Relaxed surfaces of Ti4Se8GaI (R3m)

Miller indices refer to the conventional cell with roughly a = 7.2 Å, c = 30.5 Å. A slab's termination, or an adsorbate's site, needn't be the most stable one. Unless it was free, the lattice is the bulk crystal's, which may come from another functional.

A (0001) slab (2 Ga, 2 I, 16 Se and 8 Ti atoms, net moment 3.9 μB), relaxed in r2SCAN+rVV10 with the first 10 atoms held:
28
Lattice="7.1587 0 0 -3.5794 6.1996 0 0 0 31.7011" pbc="T T F"
Ga 0 0 11.757
I 0 0 14.238
Se 1.803 1.041 17.463
Se 5.356 1.041 17.463
Se 0 4.133 17.485
Se 3.579 4.118 17.463
Ti 3.579 2.067 18.9
Ti 0 2.04 18.951
Ti -1.812 5.179 18.951
Ti 1.812 5.179 18.951
Se 0 0 7.389
Se -1.778 3.107 7.357
Se 1.778 3.107 7.357
Se 0 6.186 7.357
Ti 1.813 1.047 8.847
Ti 5.346 1.047 8.847
Ti 0 4.133 8.792
Ti 3.579 4.106 8.847
Se 3.579 2.067 10.393
Se 0 2.074 10.457
Se -1.783 5.163 10.457
Se 1.783 5.163 10.457
Se 0 0 20.494
Se 3.579 0.003 20.562
Se 1.793 3.098 20.562
Se 5.366 3.098 20.562
Ga 0 4.133 21.87
I 0 4.133 24.35
